Relaxed point defects in Sc2WO6 (Pbcn)

Each is one defect in a periodic cell, named by the atoms that it adds and removes. Nearby atoms may have rearranged, and its site needn't be the most stable one. Unless it was free, the lattice is the bulk crystal's, which may come from another functional.

One W vacancy (O96Sc32W15), relaxed in r2SCAN:
143
Lattice="0 0 10.2821 -9.4596 0 -5.1411 0 -17.0774 -10.2821" pbc="T T T"
O -8.149 -13.717 -12.358
O -8.317 -16.366 -12.309
W -7.144 -15.155 -11.494
O -5.905 -16.377 -10.769
O -6.08 -13.686 -10.686
O -8.156 -14.936 -9.924
O -3.412 -14.901 -9.943
O -8.37 -11.914 -9.87
O -8.211 -9.231 -9.805
Sc -4.756 -16.075 -8.983
Sc -0.044 -16.069 -8.982
Sc -7.127 -13.225 -8.954
W -9.367 -10.463 -9
Sc -2.259 -13.072 -8.93
O -5.921 -9.139 -8.393
O -5.903 -11.83 -8.13
O -6.069 -14.884 -7.984
O -1.308 -14.825 -7.972
O -1.437 -11.737 -7.72
O -8.415 -10.666 -7.361
O -3.88 -10.641 -7.395
O -8.411 -5.172 -7.294
O -3.591 -16.363 -7.19
O -8.338 -16.347 -7.182
O -3.436 -13.676 -7.248
O -8.129 -13.64 -7.171
O -8.203 -7.866 -7.196
Sc -2.182 -9.85 -6.677
Sc -6.847 -9.54 -6.702
W -9.438 -6.643 -6.476
W -4.668 -6.626 -6.453
W -7.151 -15.122 -6.426
W -2.418 -15.115 -6.426
Sc -4.816 -12.378 -6.443
Sc -0.102 -12.415 -6.418
O -5.907 -16.352 -5.658
O -1.189 -16.371 -5.681
O -5.932 -7.867 -5.709
O -6.05 -13.689 -5.538
O -1.329 -13.718 -5.52
O -5.814 -5.188 -5.538
O -5.864 -10.734 -5.426
O -0.977 -10.719 -5.384
O -8.432 -6.453 -4.858
O -8.14 -14.912 -4.794
O -3.422 -14.919 -4.824
O -3.687 -6.409 -4.844
O -3.727 -11.941 -4.709
O -3.526 -9.297 -4.664
O -8.138 -3.401 -4.695
O -8.315 -0.704 -4.605
O -8.458 -11.895 -4.385
Sc -2.311 -7.651 -3.965
Sc -0.099 -16.105 -3.858
W -4.7 -10.471 -3.895
Sc -6.928 -7.385 -3.886
Sc -4.739 -4.671 -3.878
Sc -4.744 -16.123 -3.85
Sc -6.98 -13.394 -3.76
Sc -2.365 -13.247 -3.818
O -8.445 -10.697 -3.771
W -7.113 -1.935 -3.847
O -6.024 -9.215 -3.206
O -0.985 -11.965 -3.068
O -1.172 -9.266 -3.137
O -5.893 -0.713 -3.085
O -5.806 -11.947 -3.016
O -6.055 -3.382 -3.011
O -1.019 -6.439 -2.924
O -5.75 -6.267 -2.856
O -6.025 -14.94 -2.799
O -1.35 -14.907 -2.834
O -8.304 -10.829 -2.451
O -3.766 -10.66 -2.287
O -8.145 -2.159 -2.268
O -3.406 -2.153 -2.267
O -8.224 -7.812 -2.158
O -8.419 -5.141 -2.165
O -3.384 -13.632 -2.06
O -3.522 -7.778 -2.11
O -3.674 -5.096 -2.11
O -3.586 -16.344 -2.016
Sc -4.791 -12.387 -1.303
Sc -2.257 -9.594 -1.282
Sc -7.009 -9.374 -1.348
W -9.459 -6.623 -1.34
W -4.627 -6.559 -1.294
Sc -7.092 -3.854 -1.285
Sc -2.328 -3.806 -1.271
Sc -4.745 -0.969 -1.273
W -2.383 -15.124 -1.214
Sc -0.153 -12.244 -1.241
O -1.188 -7.855 -0.566
O -5.92 -7.792 -0.584
O -1.171 -16.381 -0.5
O -1.026 -5.168 -0.492
O -1.277 -13.728 -0.365
O -1.289 -10.928 -0.417
O -5.793 -10.673 -0.354
O -5.771 -5.128 -0.423
O -6.071 -2.157 -0.29
O -1.326 -2.156 -0.293
O -8.426 -6.371 0.238
O -3.678 -6.356 0.299
O -3.788 -11.976 0.497
O -3.487 -9.272 0.525
O -8.14 -3.408 0.459
O -3.402 -3.389 0.456
O -8.336 -0.714 0.531
O -3.589 -0.706 0.534
W -4.715 -10.488 1.203
Sc -2.328 -7.573 1.248
Sc -7.054 -7.465 1.226
Sc -4.759 -4.669 1.294
Sc -0.012 -4.708 1.254
W -7.127 -1.929 1.287
W -2.385 -1.925 1.295
O -5.911 -0.699 2.05
O -1.17 -0.694 2.049
O -1.147 -9.073 2.058
O -6.057 -3.375 2.142
O -1.321 -3.391 2.114
O -1.057 -6.356 2.237
O -5.768 -6.332 2.275
O -8.149 -2.161 2.878
O -3.407 -2.149 2.878
O -3.528 -7.825 3.055
O -3.706 -5.122 3.052
Sc -7.083 -3.861 3.861
Sc -2.344 -3.821 3.851
Sc -4.776 -0.967 3.85
Sc -0.025 -0.972 3.853
O -1.164 -7.893 4.512
O -1.053 -5.178 4.661
O -6.062 -2.17 4.849
O -1.323 -2.167 4.846
O -3.399 -3.394 5.581
O -3.587 -0.72 5.663
Sc -0.021 -4.721 6.404
W -2.382 -1.939 6.428
O -1.17 -0.717 7.198
O -1.329 -3.407 7.252
Sc -0.004 -0.971 9.015
